Relaxed surfaces of Ca2BaRu4Si4 (I4mm)

Miller indices refer to the conventional cell with roughly a = 4.2 Å, c = 25.5 Å. A slab's termination, or an adsorbate's site, needn't be the most stable one. Unless it was free, the lattice is the bulk crystal's, which may come from another functional.

A (001) slab (1 Ba, 2 Ca, 4 Ru and 4 Si atoms), relaxed in r2SCAN with the first 3 atoms held:
11
Lattice="4.2414 0 0 0 4.2414 0 0 0 25.2872" pbc="T T F"
Si 0 0 11.597
Ca 2.121 2.121 12.917
Si 0 0 14.182
Ba 0 0 7.927
Si 2.121 2.121 9.479
Ru 2.121 0 10.538
Ru 0 2.121 10.538
Ru 2.121 0 15.277
Ru 0 2.121 15.277
Si 2.121 2.121 16.335
Ca 0 0 17.391

A (101) slab (3 Ba, 6 Ca, 12 Ru and 12 Si atoms), relaxed in r2SCAN with the first 11 atoms held:
33
Lattice="4.2414 0 0 -2.1207 12.7296 0 0 0 27.5731" pbc="T T F"
Si 2.121 7.948 12.082
Ru 0 8.996 12.259
Ca 2.121 11.339 12.655
Ru 2.121 0.933 13.048
Si 0 1.986 13.226
Ba 0 6.039 13.91
Ru 2.121 8.643 14.35
Si 0 9.684 14.526
Si 0 12.233 14.957
Ru 0 0.58 15.139
Ca 2.121 2.664 15.491
Si 2.121 8.961 7.857
Ru 0 9.699 8.193
Ca 2.121 12.14 8.521
Ru 2.121 1.813 9.037
Si 0 2.791 9.176
Ba 0 6.785 9.453
Ru 2.121 9.376 10.19
Si 0 10.451 10.398
Si 2.121 0.223 10.785
Ru 0 1.304 10.99
Ca 2.121 3.439 11.349
Si 2.121 7.212 16.264
Ru 0 8.264 16.409
Ca 2.121 10.608 16.79
Ru 2.121 0.227 17.2
Si 0 1.262 17.417
Ru 2.121 8.014 18.443
Ba 0 5.675 18.517
Si 0 9.04 18.652
Si 0 11.439 19.058
Ru 2.121 12.501 19.188
Ca 2.121 1.645 19.781

A (213) slab (6 Ba, 12 Ca, 24 Ru and 24 Si atoms), relaxed in r2SCAN with the first 25 atoms held:
66
Lattice="9.4842 0 0 -0.9484 12.8701 0 0 0 26.9628" pbc="T T F"
Ba 4.742 5.919 11.416
Ca 1.897 0.817 11.6
Ca 7.587 9.117 11.663
Ru 0 3.343 12
Ru 5.69 11.388 12.121
Si 4.742 2.313 12.233
Si 0.948 10.347 12.357
Si 7.587 4.589 12.69
Si 3.794 12.662 12.805
Ru 2.845 3.553 12.924
Ru 8.536 11.598 13.046
Ba 0.948 6.338 13.266
Ca 7.587 1.236 13.45
Ca 3.794 9.536 13.513
Ru 5.69 3.763 13.849
Ru 1.897 11.808 13.971
Si 0.948 2.732 14.083
Si 6.639 10.766 14.207
Si 3.794 5.009 14.539
Si 0.948 0.211 14.654
Ru 8.536 3.972 14.774
Ru 4.742 12.017 14.896
Ba 6.639 6.757 15.116
Ca 3.794 1.655 15.3
Ca 0 9.956 15.363
Ca 8.503 12.84 8.123
Ru 7.833 2.695 8.468
Si 2.703 1.423 8.707
Ru 3.943 10.607 8.662
Si 8.427 9.513 8.783
Si 5.712 3.417 8.976
Si 2.022 11.878 9.141
Ba 8.56 5.397 9.157
Ru 0.886 2.673 9.328
Ru 6.594 10.701 9.443
Ca 1.945 8.839 9.499
Ca 5.732 0.404 9.686
Ru 3.784 2.912 10.126
Ru 0.055 10.976 10.224
Si 8.542 1.811 10.495
Si 4.73 9.794 10.631
Si 1.888 4.193 10.815
Si 7.58 12.222 10.959
Ru 6.647 3.122 11.101
Ru 2.852 11.155 11.232
Ru 1.877 4.221 15.675
Ru 7.6 12.222 15.794
Si 6.641 3.133 15.942
Si 2.845 11.171 16.067
Si -0.021 5.596 16.272
Si 6.654 0.668 16.437
Ru 4.72 4.351 16.658
Ru 0.918 12.478 16.787
Ca -0.033 2.005 17.223
Ca 5.682 10.36 17.297
Ba 2.832 6.939 17.394
Ru 7.684 4.599 17.482
Ru 3.828 12.635 17.588
Si 2.762 3.551 17.753
Si 8.477 11.629 17.882
Si 5.827 5.759 18.125
Si 3.062 1.156 18.162
Ru 0.723 4.695 18.24
Ru 6.538 12.756 18.416
Ca 1.907 11.106 19.01
Ba 8.546 7.252 19.148

A (116) slab (5 Ba, 10 Ca, 20 Ru and 20 Si atoms), relaxed in r2SCAN with the first 16 atoms held:
55
Lattice="5.9983 0 0 0 15.4434 0 0 0 27.0565" pbc="T T F"
Si 2.999 3.931 11.541
Si 2.999 9.501 11.844
Si 0 5.653 12.775
Ba 2.999 0.901 13.059
Si 0 11.256 13.102
Ru 1.5 3.921 13.379
Ru 4.499 3.921 13.379
Ca 2.999 6.725 13.544
Ru 1.5 9.514 13.698
Ru 4.499 9.514 13.698
Ca 2.999 12.106 13.711
Si 0 2.183 13.978
Si 0 7.754 14.281
Si 2.999 3.905 15.213
Si 2.999 9.509 15.539
Ba 0 14.597 15.496
Ba 2.999 5.013 7.713
Si 0 9.095 8.101
Si 0 14.641 8.466
Ru 1.537 7.443 8.615
Ru 4.462 7.443 8.615
Ca 2.999 10.165 8.601
Ca 2.999 -0.001 8.72
Ru 1.563 12.985 8.965
Ru 4.435 12.985 8.965
Si 0 5.781 9.134
Si 0 11.245 9.402
Si 2.999 7.443 10.432
Ba 0 2.659 10.506
Si 2.999 13.092 10.835
Ru 1.505 5.645 10.942
Ru 4.493 5.645 10.942
Ca 0 8.438 11.127
Ru 1.502 11.257 11.272
Ru 4.497 11.257 11.272
Ca 0 13.843 11.349
Ru 1.503 2.163 15.807
Ru 4.495 2.163 15.807
Ca 0 5.003 15.94
Ru 1.497 7.79 16.133
Ru 4.501 7.79 16.133
Ca 0 10.373 16.177
Si 2.999 0.348 16.304
Si 2.999 5.976 16.645
Si 0 2.213 17.655
Si 0 7.708 17.972
Ru 1.63 0.562 18.207
Ru 4.369 0.562 18.207
Ba 2.999 13.067 18.403
Ca 2.999 3.348 18.48
Ru 1.549 6.046 18.47
Ru 4.449 6.046 18.47
Ca 2.999 8.525 18.664
Si 0 14.493 18.806
Si 0 4.39 18.935

A (107) slab (4 Ba, 8 Ca, 16 Ru and 16 Si atoms), relaxed in r2SCAN with the first 22 atoms held:
44
Lattice="4.2414 0 0 -2.1207 19.4402 0 0 0 29.2565" pbc="T T F"
Ru 2.121 17.744 12.325
Ca 0 1.289 12.57
Ru 0 9.831 12.819
Si 2.121 15.421 12.862
Si 0 18.434 13.141
Ca 0 12.984 13.264
Si 0 7.525 13.377
Ba 2.121 4.887 13.541
Si 2.121 10.512 13.626
Ru 0 16.125 13.695
Ru 2.121 8.211 14.189
Ru 2.121 14.506 15.064
Ca 2.121 17.49 15.309
Ru 0 6.592 15.558
Si 2.121 12.182 15.6
Si 0 15.195 15.879
Ca 0 9.745 16.003
Si 0 4.286 16.116
Ba 2.121 1.648 16.28
Si 2.121 7.274 16.364
Ru 0 12.886 16.433
Ru 2.121 4.972 16.927
Si 0 14.187 7.987
Ba 2.121 11.553 8.057
Ru 2.121 14.541 8.717
Ru 0 13.072 10.092
Si 2.121 18.685 10.2
Ca 0 16.257 10.476
Si 0 10.769 10.627
Ba 2.121 8.165 10.847
Si 2.121 13.767 10.924
Ru 0 19.333 10.991
Ru 2.121 11.452 11.445
Ru 2.121 11.285 17.802
Ca 2.121 14.289 18.032
Ru 0 3.376 18.237
Si 2.121 8.945 18.31
Si 0 11.989 18.619
Ca 0 6.472 18.8
Si 2.121 3.977 19.011
Ru 0 9.682 19.135
Ru 2.121 8.236 20.552
Ca 2.121 11.023 20.771
Si 0 8.696 21.266

A (118) slab (5 Ba, 10 Ca, 20 Ru and 20 Si atoms), relaxed in r2SCAN with the first 21 atoms held:
55
Lattice="5.9983 0 0 2.9992 17.3627 0 0 0 26.6913" pbc="T T F"
Ca 2.999 9.09 11.366
Si 5.998 13.638 11.564
Ru 4.499 11.83 11.91
Ru 7.498 11.83 11.91
Ba 5.998 1.319 12.236
Si 5.998 10.005 12.241
Ca 2.999 14.394 12.287
Si 2.999 6.064 12.622
Ru 1.5 4.264 12.977
Ru 4.499 4.264 12.977
Si 2.999 2.46 13.327
Ca 5.998 7.018 13.534
Si 2.999 11.566 13.732
Ru 4.499 9.758 14.079
Ru 7.498 9.758 14.079
Si 2.999 7.933 14.409
Ba 5.998 16.61 14.404
Ca 5.998 12.322 14.455
Si 5.998 3.992 14.791
Ru 1.5 2.192 15.145
Ru 4.499 2.192 15.145
Ba 5.998 6.286 7.439
Si 2.999 10.133 8.442
Ru 1.479 8.423 8.756
Ru 4.519 8.423 8.756
Si 2.999 6.685 9.014
Ca 5.998 11.107 9.093
Si 2.999 15.555 9.516
Ru 4.526 13.818 9.774
Ru 7.47 13.818 9.774
Ca 5.998 16.265 9.913
Ba 2.999 3.483 10.04
Si 2.999 12.039 10.052
Si 5.998 8.171 10.544
Ru 1.496 6.321 10.802
Ru 4.502 6.321 10.802
Si 5.998 4.559 11.164
Si 5.998 0.33 15.379
Ca 2.999 4.991 15.663
Si 5.998 9.503 15.891
Ru 1.503 7.724 16.251
Ru 4.496 7.724 16.251
Si 5.998 5.858 16.502
Ca 2.999 10.261 16.592
Si 2.999 1.998 16.985
Ba 2.999 14.718 17.096
Ru 1.363 0.289 17.302
Ru 4.635 0.289 17.302
Si 5.998 16.084 17.698
Ca 5.998 3.015 17.951
Si 2.999 7.407 18.072
Ru 1.448 5.688 18.323
Ru 4.551 5.688 18.323
Si 2.999 3.984 18.546
Ca 5.998 8.148 18.843

A (114) slab (4 Ba, 8 Ca, 16 Ru and 16 Si atoms), relaxed in r2SCAN with the first 19 atoms held:
44
Lattice="5.9983 0 0 2.9992 13.9113 0 0 0 26.3709" pbc="T T F"
Si 5.998 10.155 11.266
Ru 1.5 0.207 11.499
Ru 4.499 0.207 11.499
Ca 2.999 11.345 11.835
Ru 4.499 8.555 12.164
Ru 7.498 8.555 12.164
Ba 2.999 5.526 12.378
Si 5.998 12.487 12.381
Si 5.998 6.95 13.059
Si 5.998 0.524 13.312
Ca 2.999 1.468 13.763
Si 2.999 8.862 13.972
Ru 4.499 12.825 14.205
Ru 7.498 12.825 14.205
Ca 5.998 10.052 14.541
Ru 4.499 7.262 14.87
Ru 7.498 7.262 14.87
Ba 5.998 4.233 15.084
Si 2.999 11.194 15.087
Si 5.998 2.988 8.1
Ca 2.999 3.862 8.266
Si 2.999 11.375 8.774
Ru 1.568 1.476 8.919
Ru 4.43 1.476 8.919
Ca 5.998 12.543 9.09
Ba 5.998 7.094 9.222
Ru 4.548 9.82 9.498
Ru 7.449 9.82 9.498
Si 2.999 13.753 9.664
Si 2.999 8.3 10.352
Si 2.999 1.932 10.746
Ca 5.998 2.781 11.089
Si 2.999 5.558 15.676
Si 5.998 13.165 16.039
Ca 5.998 0.21 16.527
Si 5.998 7.631 16.695
Ru 4.454 11.605 16.849
Ru 7.542 11.605 16.849
Ca 2.999 8.912 17.273
Ru 1.635 6.094 17.511
Ru 4.363 6.094 17.512
Si 5.998 10.038 17.564
Ba 2.999 3.145 18.191
Si 5.998 4.691 18.342

A (301) slab (8 Ba, 16 Ca, 32 Ru and 32 Si atoms), relaxed in r2SCAN with the first 33 atoms held:
88
Lattice="4.2414 0 0 -2.1207 37.7147 0 0 0 26.8316" pbc="T T F"
Ba 0 7.307 11.34
Ru 2.121 9.944 11.489
Si 0 10.998 11.548
Si 0 13.58 11.693
Ru 2.121 14.669 11.755
Ca 0 16.78 11.874
Si 0 21.415 12.135
Ru 2.121 22.476 12.194
Ca 0 24.848 12.328
Ru 2.121 27.201 12.461
Si 0 28.267 12.521
Ba 0 32.371 12.752
Ru 2.121 35.008 12.9
Si 0 36.062 12.96
Si 2.121 0.929 13.105
Ru 0 2.018 13.166
Ca 2.121 4.129 13.285
Si 2.121 8.764 13.546
Ru 0 9.825 13.606
Ca 2.121 12.197 13.74
Ru 0 14.55 13.872
Si 2.121 15.616 13.932
Ba 2.121 19.72 14.163
Ru 0 22.357 14.312
Si 2.121 23.411 14.371
Si 2.121 25.992 14.517
Ru 0 27.082 14.578
Ca 2.121 29.192 14.697
Si 2.121 33.827 14.958
Ru 0 34.888 15.018
Ca 2.121 37.26 15.151
Ru 2.121 1.899 15.284
Si 0 2.965 15.344
Si 0 21.936 7.83
Ru 2.121 22.71 8.078
Ca 0 25.172 8.137
Ba 0 32.935 8.236
Ru 2.121 27.608 8.366
Si 0 28.594 8.379
Ca 2.121 4.112 8.839
Ru 2.121 35.282 8.758
Si 0 36.329 8.771
Si 2.121 1.072 8.923
Ru 0 2.139 9.041
Si 2.121 9.013 9.331
Ru 0 9.979 9.462
Ca 2.121 12.435 9.544
Ba 2.12 19.958 9.658
Ru 0 14.911 9.752
Si 2.121 15.905 9.764
Ru 0 22.62 10.096
Si 2.121 23.713 10.181
Si 2.121 26.244 10.293
Ru 0 27.346 10.37
Ca 2.121 29.522 10.441
Si 2.121 34.038 10.713
Ru 0 35.098 10.8
Ca 2.121 37.47 10.952
Ru 2.121 2.14 11.072
Si 0 3.212 11.092
Ba 0 7.068 15.687
Ru 2.121 9.718 15.706
Si 0 10.798 15.764
Si 0 13.339 15.915
Ru 2.121 14.432 15.961
Ca 0 16.609 16.128
Si 0 21.132 16.367
Ru 2.121 22.189 16.401
Ca 0 24.563 16.521
Ru 2.121 26.939 16.671
Si 0 27.99 16.776
Ru 2.121 34.849 17.05
Si 0 35.901 17.169
Si 2.121 0.631 17.313
Ru 0 1.711 17.295
Ba 0 32.533 17.384
Ca 2.121 3.635 17.707
Ru 0 9.569 17.736
Si 2.121 8.595 17.781
Ca 2.121 11.986 17.933
Ru 0 14.457 17.984
Si 2.121 15.438 18.082
Ru 0 22.138 18.454
Si 2.121 23.174 18.554
Ba 2.121 19.75 18.691
Si 2.121 25.622 18.685
Ru 0 26.692 18.694
Ca 2.121 28.628 19.079

A (100) slab (5 Ba, 10 Ca, 20 Ru and 20 Si atoms), relaxed in r2SCAN with the first 11 atoms held:
55
Lattice="4.2414 0 0 0 25.1033 0 0 0 24.2829" pbc="T T F"
Ca 0 0.023 12.141
Ru 2.121 2.379 12.141
Si 0 3.447 12.141
Ba 0 7.558 12.141
Ru 2.121 10.199 12.141
Si 0 11.255 12.141
Si 0 13.84 12.141
Ru 2.121 14.931 12.141
Ca 0 17.045 12.141
Si 0 21.688 12.141
Ru 2.121 22.75 12.141
Ba 0 7.856 7.609
Ca 0 16.761 7.693
Ca 0 0.048 7.947
Si 0 11.282 7.939
Si 0 21.761 7.905
Ru 2.121 2.518 8.029
Si 0 3.504 7.986
Ru 2.121 10.237 7.984
Si 0 13.743 7.956
Ru 2.121 14.815 8.015
Ru 2.121 22.728 8.004
Ba 2.121 20.109 9.914
Si 2.121 1.287 10.035
Ru 0 2.383 10.048
Ca 2.121 4.559 10.005
Si 2.121 9.112 10.01
Ru 0 10.173 10.035
Ru 0 14.931 10.041
Si 2.121 16.001 10.003
Ru 0 22.759 10.04
Si 2.121 23.843 10.044
Ca 2.121 12.545 10.056
Si 2.121 1.287 14.248
Ru 0 2.383 14.235
Ru 0 10.173 14.248
Ca 2.121 12.545 14.227
Ru 0 14.931 14.242
Ru 0 22.759 14.243
Si 2.121 23.843 14.238
Ca 2.121 4.559 14.278
Si 2.121 9.112 14.273
Si 2.121 16.001 14.28
Ba 2.121 20.109 14.368
Ca 0 0.048 16.336
Ru 2.121 2.518 16.253
Si 0 3.504 16.297
Ru 2.121 10.237 16.299
Si 0 11.282 16.344
Si 0 13.743 16.327
Ru 2.121 14.815 16.268
Ru 2.121 22.728 16.279
Si 0 21.761 16.377
Ca 0 16.761 16.59
Ba 0 7.856 16.673
